Relaxed structures: Fm-3m Pd(111) on Pm-3m HoRh(111)

3 cells of Pd(111) on 1 of HoRh(111), with [11-2] along [10-1]; the film is strained by +0.0% and +0.0% in the plane and +0.2% along its normal. The learned potential PET-MAD placed the film on the substrate, for up to three pairs of terminations. DFT then relaxed up to 6 Å on each side of the interface, with the rest of the substrate held and the rest of the film rigid, and the same atoms of each slab alone.

The interface (Ho6Pd18Rh6), relaxed in r2SCAN+rVV10:
30
Lattice="4.7719 0 0 -2.3859 4.1326 0 0 0 38.4" pbc="T T F"
Ho -2.386 4.132 7.312
Rh -0.002 2.752 8.374
Ho 2.385 1.374 9.279
Rh 2.386 4.13 10.194
Ho 0.001 2.753 11.26
Rh 2.384 1.376 12.218
Ho 0.002 0 13.226
Rh 0.007 2.753 14.168
Ho 2.395 1.376 15.119
Rh 0.006 0.002 16.047
Ho 0.003 2.759 17.365
Rh 2.388 1.385 17.664
Pd 3.198 0.006 19.777
Pd 0.782 1.37 19.778
Pd -1.605 2.783 19.779
Pd -0.012 2.748 22.049
Pd 2.375 1.369 22.065
Pd 2.377 4.124 22.051
Pd 3.957 1.353 24.303
Pd 1.568 2.733 24.302
Pd -0.817 4.108 24.305
Pd 0.768 1.341 26.54
Pd 3.154 2.718 26.54
Pd 0.768 4.096 26.54
Pd 2.359 1.338 28.768
Pd -0.027 2.716 28.768
Pd 2.359 4.093 28.768
Pd 3.95 1.34 31.025
Pd 1.565 2.718 31.025
Pd -0.822 4.096 31.025

The strained slab of Fm-3m Pd(111) alone (Pd18), relaxed in r2SCAN+rVV10:
18
Lattice="4.7719 0 0 -2.3859 4.1326 0 0 0 25.6" pbc="T T F"
Pd 0.788 1.366 7.203
Pd 3.176 2.742 7.207
Pd 0.789 4.12 7.204
Pd 2.376 1.37 9.458
Pd -0.011 2.747 9.46
Pd 2.375 4.125 9.462
Pd 3.967 1.367 11.685
Pd 1.581 2.745 11.685
Pd -0.804 4.123 11.685
Pd 0.787 1.363 13.912
Pd 3.173 2.741 13.912
Pd 0.787 4.119 13.912
Pd 2.378 1.361 16.141
Pd -0.008 2.738 16.141
Pd 2.378 4.116 16.141
Pd 3.969 1.363 18.397
Pd 1.584 2.74 18.397
Pd -0.802 4.118 18.397

The interface (Ho6Pd18Rh6), relaxed in r2SCAN+rVV10:
30
Lattice="4.7719 0 0 -2.3859 4.1326 0 0 0 38.4" pbc="T T F"
Rh 0.001 2.742 7.369
Ho 2.388 1.371 7.802
Rh 2.387 4.129 8.927
Ho 0.003 2.752 9.959
Rh 2.387 1.375 10.889
Ho -2.384 4.131 11.877
Rh 0.003 2.761 12.9
Ho 2.39 1.383 13.83
Rh 0.012 0.008 14.779
Ho 0.007 2.76 15.815
Rh 2.4 1.379 16.701
Ho 2.384 4.132 17.686
Pd -0.716 2.458 19.235
Pd 1.691 1.152 19.465
Pd 1.543 3.851 19.993
Pd -1.497 3.776 21.946
Pd 3.164 1.1 22.025
Pd 0.782 2.34 21.967
Pd 0.013 1.003 24.233
Pd 2.387 2.399 24.24
Pd 0.008 3.759 24.233
Pd 1.591 0.997 26.475
Pd -0.796 2.375 26.475
Pd 1.591 3.752 26.475
Pd 3.182 0.995 28.703
Pd 0.796 2.372 28.703
Pd -1.59 3.749 28.703
Pd 0.001 0.997 30.959
Pd 2.387 2.374 30.959
Pd 0.001 3.752 30.959
